Relaxed structures from a DFT study of Si2Cl6 adsorbed on amorphous Al2O3 with 7.2 F per nm²

They can include metastable forms and reference structures, such as a clean host or a free molecule. Learned potentials proposed many of the starting structures, and made any amorphous part.

A slab (Al36Cl6F8H6O53Si2), relaxed in r2SCAN+rVV10 with the first 52 atoms held:
111
Lattice="10.3634 0 0 -0.0736 10.699 0 0 0 32" pbc="T T F"
H 0.559 4.656 5
H 9.607 0.713 5.199
H 5.632 10.403 5.731
O 0.467 5.129 5.829
O 9.748 10.666 5.761
H 9.216 6.821 6.071
O 5.081 10.394 6.52
H 5.85 3.325 6.611
H 1.074 0.032 6.696
O 8.667 6.339 6.703
O 9.895 2.857 6.856
O 7.309 9.059 6.923
O 7.394 1.112 7.008
O 5.21 2.731 7.013
O 2.407 3.369 7.13
Al 9.449 4.684 7.081
Al 1.776 5.05 7.104
O 2.843 6.349 7.106
Al 8.641 10.293 7.097
O 1.708 0.529 7.281
Al 1.059 2.227 7.485
Al 5.694 1.061 7.626
O 7.882 4.029 7.639
O 9.609 8.793 7.656
Al 8.473 2.212 7.85
Al 5.698 9.097 7.78
Al 8.071 7.673 7.858
O 3.776 9.044 8.201
Al 3.864 3.176 8.336
O 0.419 4.942 8.326
O 9.387 0.712 8.424
Al 3.141 7.388 8.432
O 4.031 1.361 8.509
O 6.329 7.542 8.528
Al 2.936 10.63 8.5
O 5.972 10.427 8.972
Al 6.879 4.149 9.114
O 0.801 2.328 9.245
O 5.134 4.168 9.174
Al 10.305 8.272 9.16
O 1.593 7.613 9.329
O 9.011 7.104 9.36
O 7.605 2.534 9.503
O 2.728 4.054 9.619
Al 0.226 0.58 9.739
O 4.096 6.629 9.674
Al 0.954 4.024 9.782
O 1.936 10.629 9.955
O 7.274 5.504 10.122
Al 5.875 6.843 10.183
O 9.971 9.604 10.252
Al 4.009 4.947 10.604
Al 8.88 5.943 10.703
Al 5.892 10.091 10.683
O 10.068 4.605 10.888
Al 8.131 1.839 11.044
Al 1.984 7.237 11.041
O 9.811 1.269 11.226
O 6.342 8.376 11.213
O 7.016 0.556 11.472
O 2.479 5.629 11.528
O 5.219 5.711 11.639
O 0.3 7.429 11.656
Al 2.6 10.426 11.686
O 4.459 10.549 11.659
Al 10.072 9.136 11.903
O 2.763 8.528 11.975
O 8.05 3.24 12.111
O 2.3 1.424 12.329
O 5.225 2.489 12.3
O 8.614 5.894 12.527
O 0.898 10.177 12.588
Al 9.565 4.266 12.705
Al 0.449 1.196 12.751
Al 5.746 0.689 12.938
F 0.438 3.002 12.924
O 8.839 8.504 12.946
Al 3.619 2.33 13.044
Al 7.054 8.489 12.963
Al 6.638 3.159 13.201
Al 2.265 5.231 13.272
Al 5.135 5.949 13.371
Al 9.97 6.961 13.361
O 0.552 5.431 13.475
O 3.237 3.889 13.561
Al 2.756 8.145 13.718
O 6.587 9.992 13.687
O 3.478 6.534 13.839
O 6.495 7.044 13.799
O 9.514 1.171 14.035
O 6.179 4.647 14.002
F 4.27 1.036 14.058
O 6.819 1.675 14.082
Al 7.684 5.638 14.228
F 1.057 7.87 14.159
O 8.724 4.082 14.388
F 3.39 9.345 14.63
Al 7.918 0.393 14.671
F 8.982 6.711 14.86
Al 9.408 2.618 15.141
F 8.263 9.869 15.721
F 0.509 2.93 15.843
F 8.289 1.776 16.133
Cl 4.458 2.981 16.623
Cl 5.115 7.882 16.735
Cl 2.214 5.471 16.754
Cl 7.307 5.392 16.924
Si 3.829 4.61 17.647
Si 5.573 6.201 17.755
Cl 3.325 4.077 19.538
Cl 6.03 6.63 19.679

A slab (Al36Cl6F8H6O53Si2), relaxed in r2SCAN+rVV10 with the first 52 atoms held:
111
Lattice="10.3634 0 0 -0.0736 10.699 0 0 0 32" pbc="T T F"
H 0.559 4.656 5
H 9.607 0.713 5.199
H 5.632 10.403 5.731
O 0.467 5.129 5.829
O 9.748 10.666 5.761
H 9.216 6.821 6.071
O 5.081 10.394 6.52
H 5.85 3.325 6.611
H 1.074 0.032 6.696
O 8.667 6.339 6.703
O 9.895 2.857 6.856
O 7.309 9.059 6.923
O 7.394 1.112 7.008
O 5.21 2.731 7.013
O 2.407 3.369 7.13
Al 9.449 4.684 7.081
Al 1.776 5.05 7.104
O 2.843 6.349 7.106
Al 8.641 10.293 7.097
O 1.708 0.529 7.281
Al 1.059 2.227 7.485
Al 5.694 1.061 7.626
O 7.882 4.029 7.639
O 9.609 8.793 7.656
Al 8.473 2.212 7.85
Al 5.698 9.097 7.78
Al 8.071 7.673 7.858
O 3.776 9.044 8.201
Al 3.864 3.176 8.336
O 0.419 4.942 8.326
O 9.387 0.712 8.424
Al 3.141 7.388 8.432
O 4.031 1.361 8.509
O 6.329 7.542 8.528
Al 2.936 10.63 8.5
O 5.972 10.427 8.972
Al 6.879 4.149 9.114
O 0.801 2.328 9.245
O 5.134 4.168 9.174
Al 10.305 8.272 9.16
O 1.593 7.613 9.329
O 9.011 7.104 9.36
O 7.605 2.534 9.503
O 2.728 4.054 9.619
Al 0.226 0.58 9.739
O 4.096 6.629 9.674
Al 0.954 4.024 9.782
O 1.936 10.629 9.955
O 7.274 5.504 10.122
Al 5.875 6.843 10.183
O 9.971 9.604 10.252
Al 4.009 4.947 10.604
Al 8.879 5.946 10.703
Al 5.893 10.09 10.683
O 10.069 4.611 10.887
Al 8.133 1.838 11.041
Al 1.979 7.232 11.039
O 9.813 1.269 11.227
O 6.343 8.375 11.215
O 7.018 0.556 11.469
O 2.479 5.625 11.531
O 5.216 5.713 11.642
O 0.296 7.427 11.656
Al 2.602 10.424 11.689
O 4.462 10.55 11.664
Al 10.071 9.135 11.903
O 2.759 8.524 11.964
O 8.052 3.245 12.098
O 2.307 1.423 12.337
O 5.225 2.495 12.295
O 8.611 5.898 12.528
O 0.897 10.178 12.585
Al 9.566 4.268 12.7
Al 0.455 1.199 12.751
Al 5.75 0.692 12.937
F 0.443 3.007 12.912
Al 3.623 2.337 13.049
Al 7.052 8.489 12.968
O 8.839 8.505 12.951
Al 6.642 3.163 13.19
Al 2.264 5.231 13.277
Al 5.129 5.953 13.376
Al 9.966 6.962 13.366
O 0.55 5.433 13.479
O 3.239 3.893 13.579
Al 2.749 8.152 13.709
O 6.592 9.996 13.688
O 3.471 6.541 13.843
O 6.487 7.048 13.809
O 9.527 1.18 14.04
O 6.176 4.648 13.997
F 4.288 1.062 14.072
O 6.836 1.679 14.066
Al 7.679 5.634 14.223
F 1.053 7.874 14.16
O 8.719 4.082 14.373
F 3.372 9.4 14.561
Al 7.928 0.395 14.661
F 8.972 6.705 14.868
Al 9.407 2.631 15.14
F 8.279 9.88 15.718
F 0.505 2.972 15.838
F 8.292 1.79 16.135
Cl 5.123 2.885 16.651
Cl 2.234 5.307 16.823
Cl 7.286 5.461 16.932
Cl 4.472 7.786 16.918
Si 5.609 4.51 17.74
Si 3.845 6.07 17.801
Cl 6.163 3.965 19.61
Cl 3.347 6.434 19.734

A slab (Al36Cl6F8H6O53Si2), relaxed in r2SCAN+rVV10 with the first 52 atoms held:
111
Lattice="10.3634 0 0 -0.0736 10.699 0 0 0 32" pbc="T T F"
H 0.559 4.656 5
H 9.607 0.713 5.199
H 5.632 10.403 5.731
O 0.467 5.129 5.829
O 9.748 10.666 5.761
H 9.216 6.821 6.071
O 5.081 10.394 6.52
H 5.85 3.325 6.611
H 1.074 0.032 6.696
O 8.667 6.339 6.703
O 9.895 2.857 6.856
O 7.309 9.059 6.923
O 7.394 1.112 7.008
O 5.21 2.731 7.013
O 2.407 3.369 7.13
Al 9.449 4.684 7.081
Al 1.776 5.05 7.104
O 2.843 6.349 7.106
Al 8.641 10.293 7.097
O 1.708 0.529 7.281
Al 1.059 2.227 7.485
Al 5.694 1.061 7.626
O 7.882 4.029 7.639
O 9.609 8.793 7.656
Al 8.473 2.212 7.85
Al 5.698 9.097 7.78
Al 8.071 7.673 7.858
O 3.776 9.044 8.201
Al 3.864 3.176 8.336
O 0.419 4.942 8.326
O 9.387 0.712 8.424
Al 3.141 7.388 8.432
O 4.031 1.361 8.509
O 6.329 7.542 8.528
Al 2.936 10.63 8.5
O 5.972 10.427 8.972
Al 6.879 4.149 9.114
O 0.801 2.328 9.245
O 5.134 4.168 9.174
Al 10.305 8.272 9.16
O 1.593 7.613 9.329
O 9.011 7.104 9.36
O 7.605 2.534 9.503
O 2.728 4.054 9.619
Al 0.226 0.58 9.739
O 4.096 6.629 9.674
Al 0.954 4.024 9.782
O 1.936 10.629 9.955
O 7.274 5.504 10.122
Al 5.875 6.843 10.183
O 9.971 9.604 10.252
Al 4.009 4.947 10.604
Al 8.879 5.942 10.703
Al 5.893 10.093 10.682
O 10.069 4.607 10.888
Al 8.133 1.84 11.043
Al 1.986 7.236 11.04
O 9.813 1.268 11.227
O 6.343 8.378 11.21
O 7.016 0.56 11.469
O 2.481 5.628 11.53
O 5.214 5.713 11.645
O 0.302 7.431 11.651
Al 2.603 10.428 11.687
O 4.461 10.549 11.661
Al 10.076 9.138 11.902
O 2.769 8.526 11.975
O 8.053 3.241 12.109
O 2.304 1.426 12.332
O 5.225 2.491 12.302
O 8.613 5.896 12.527
O 0.902 10.179 12.587
Al 9.562 4.271 12.708
Al 0.454 1.199 12.751
Al 5.75 0.693 12.938
F 0.435 3.003 12.922
O 8.84 8.508 12.943
Al 7.055 8.489 12.956
Al 3.622 2.33 13.054
Al 6.641 3.163 13.197
Al 2.264 5.225 13.271
Al 9.971 6.96 13.35
Al 5.132 5.945 13.383
O 0.552 5.431 13.474
O 3.234 3.885 13.578
Al 2.76 8.141 13.716
O 6.602 9.997 13.684
O 6.49 7.049 13.795
O 3.47 6.527 13.857
O 9.523 1.172 14.041
O 6.181 4.645 14.003
F 4.278 1.035 14.062
O 6.826 1.68 14.078
F 1.059 7.873 14.143
Al 7.679 5.644 14.252
O 8.721 4.087 14.392
F 3.391 9.335 14.639
Al 7.924 0.401 14.662
F 8.986 6.729 14.848
Al 9.416 2.627 15.145
F 8.266 9.873 15.726
F 0.517 2.953 15.835
F 8.298 1.771 16.131
Cl 5.596 8.548 16.64
Cl 7.133 5.595 16.829
Cl 0.113 8.305 17.129
Si 6.861 7.466 17.776
Si 8.914 8.45 18.403
Cl 8.512 10.372 18.896
Cl 5.915 6.988 19.511
Cl 9.437 7.415 20.084

A slab (Al36Cl6F8H6O53Si2), relaxed in r2SCAN+rVV10 with the first 52 atoms held:
111
Lattice="10.3634 0 0 -0.0736 10.699 0 0 0 32" pbc="T T F"
H 0.559 4.656 5
H 9.607 0.713 5.199
H 5.632 10.403 5.731
O 0.467 5.129 5.829
O 9.748 10.666 5.761
H 9.216 6.821 6.071
O 5.081 10.394 6.52
H 5.85 3.325 6.611
H 1.074 0.032 6.696
O 8.667 6.339 6.703
O 9.895 2.857 6.856
O 7.309 9.059 6.923
O 7.394 1.112 7.008
O 5.21 2.731 7.013
O 2.407 3.369 7.13
Al 9.449 4.684 7.081
Al 1.776 5.05 7.104
O 2.843 6.349 7.106
Al 8.641 10.293 7.097
O 1.708 0.529 7.281
Al 1.059 2.227 7.485
Al 5.694 1.061 7.626
O 7.882 4.029 7.639
O 9.609 8.793 7.656
Al 8.473 2.212 7.85
Al 5.698 9.097 7.78
Al 8.071 7.673 7.858
O 3.776 9.044 8.201
Al 3.864 3.176 8.336
O 0.419 4.942 8.326
O 9.387 0.712 8.424
Al 3.141 7.388 8.432
O 4.031 1.361 8.509
O 6.329 7.542 8.528
Al 2.936 10.63 8.5
O 5.972 10.427 8.972
Al 6.879 4.149 9.114
O 0.801 2.328 9.245
O 5.134 4.168 9.174
Al 10.305 8.272 9.16
O 1.593 7.613 9.329
O 9.011 7.104 9.36
O 7.605 2.534 9.503
O 2.728 4.054 9.619
Al 0.226 0.58 9.739
O 4.096 6.629 9.674
Al 0.954 4.024 9.782
O 1.936 10.629 9.955
O 7.274 5.504 10.122
Al 5.875 6.843 10.183
O 9.971 9.604 10.252
Al 4.009 4.947 10.604
Al 8.878 5.946 10.704
Al 5.894 10.091 10.683
O 10.068 4.611 10.887
Al 8.132 1.839 11.042
Al 1.984 7.237 11.043
O 9.811 1.267 11.223
O 6.344 8.376 11.213
O 7.014 0.56 11.471
O 2.479 5.627 11.529
O 5.214 5.714 11.643
O 0.301 7.431 11.656
Al 2.602 10.424 11.687
O 4.46 10.545 11.661
Al 10.072 9.138 11.904
O 2.764 8.524 11.982
O 8.05 3.242 12.106
O 2.303 1.424 12.328
O 5.219 2.487 12.298
O 8.612 5.9 12.53
O 0.899 10.179 12.587
Al 0.453 1.201 12.745
Al 9.563 4.272 12.702
Al 5.744 0.688 12.941
F 0.44 3.008 12.9
O 8.839 8.505 12.949
Al 7.052 8.487 12.965
Al 3.617 2.328 13.052
Al 6.635 3.158 13.189
Al 2.263 5.223 13.268
Al 5.129 5.947 13.379
Al 9.969 6.963 13.361
O 0.552 5.435 13.477
O 3.232 3.883 13.579
Al 2.756 8.139 13.725
O 6.6 9.997 13.684
O 6.485 7.047 13.805
O 3.467 6.522 13.858
O 9.513 1.179 14.022
O 6.179 4.642 13.991
F 4.271 1.033 14.06
O 6.819 1.681 14.081
Al 7.68 5.635 14.241
F 1.054 7.876 14.162
O 8.736 4.089 14.384
F 3.413 9.315 14.65
Al 7.925 0.404 14.651
F 8.978 6.722 14.865
Al 9.433 2.63 15.129
F 8.284 9.907 15.727
F 0.579 2.906 15.751
F 8.321 1.814 16.141
Cl 6.939 5.501 16.748
Cl 10.167 5.281 17.544
Si 8.413 6.106 18.116
Cl 8.488 8.111 18.141
Cl 7.741 3.165 19.957
Si 7.703 5.185 20.132
Cl 5.812 5.822 20.513
Cl 8.95 5.794 21.615
